Relaxed surfaces of Ga4Se3 (Pnnm)

Miller indices refer to the conventional cell with roughly a = 14.4 Å, b = 11.5 Å, c = 3.8 Å. A slab's termination, or an adsorbate's site, needn't be the most stable one. Unless it was free, the lattice is the bulk crystal's, which may come from another functional.

A (100) slab (16 Ga and 12 Se atoms), relaxed in r2SCAN+rVV10:
28
Lattice="3.8306 0 0 0 11.3847 0 0 0 30.4014" pbc="T T F"
Ga 1.915 1.523 7.133
Se 1.915 4.163 7.201
Ga 0 4.068 8.723
Se 0 1.587 9.371
Ga 0 5.139 10.895
Ga 1.915 1.517 11.044
Se 0 9.512 10.991
Se 1.915 3.827 11.971
Ga 0 7.317 12.072
Ga 1.915 10.683 12.154
Se 1.915 7.273 13.666
Ga 0 4.364 14.303
Ga 1.915 9.714 14.382
Se 0 1.684 14.484
Se 0 9.701 15.917
Ga 1.915 1.67 16.019
Ga 0 7.021 16.099
Se 1.915 4.112 16.735
Ga 1.915 0.702 18.248
Ga 0 4.067 18.329
Se 1.915 7.557 18.43
Se 0 1.872 19.41
Ga 1.915 9.868 19.358
Ga 0 6.246 19.507
Se 0 9.797 21.03
Ga 0 7.317 21.678
Se 1.915 7.221 23.201
Ga 1.915 9.862 23.269
